Crystal record: Cs2WF4Cl2 (P4/mmm)

This crystal was derived from K2ReF4Cl2 (P4/mmm; itself a randomly generated crystal) by replacing Re by W, then replacing K by Cs.

Structure relaxed by PBE in the program GPAW. Relaxed separately: the machine-learned potential PET-MAD-S 1.6.

Computing times, on virtual CPUs of a shared server
Method | k-points | One run
PBE (GPAW) | 8×8×3 | 2.9 min on 2 CPUs
PET-MAD-S 1.6 | n/a | under 1 s on 1 CPU
One run is the wall time to compute the 9-atom cell from scratch, at fixed geometry with those k-points, plus any analysis of its bands, orbitals and charges, which differs between methods.

A machine-learned potential finds that this structure, once disturbed, distorts and gains at least 43 meV per atom. The density of states is a broadened average over interpolated bands, and can be 20% or more from the value at the Fermi level itself.

Formation energy (eV/atom): PBE gives −1.781, PET-MAD-S 1.6 gives −1.989
Volume per atom (Å³): PBE gives 24.24, PET-MAD-S 1.6 gives 22.75
Density of states at E_F (states/eV per atom): PBE gives 0.93

It has no band gap in PBE, and the states at the Fermi level are mainly W d.

At 0 K, PET-MAD-S 1.6 finds it unstable against strain.

The crystal is tetragonal, P4/mmm (No. 123), with a = 4.258 Å, c = 12.033 Å. Its sites are F 2g (0, 0, 0.3365), 2e (0, 1/2, 1/2); Cl 2f (0, 1/2, 0); Cs 2h (1/2, 1/2, 0.2060); W 1b (0, 0, 1/2).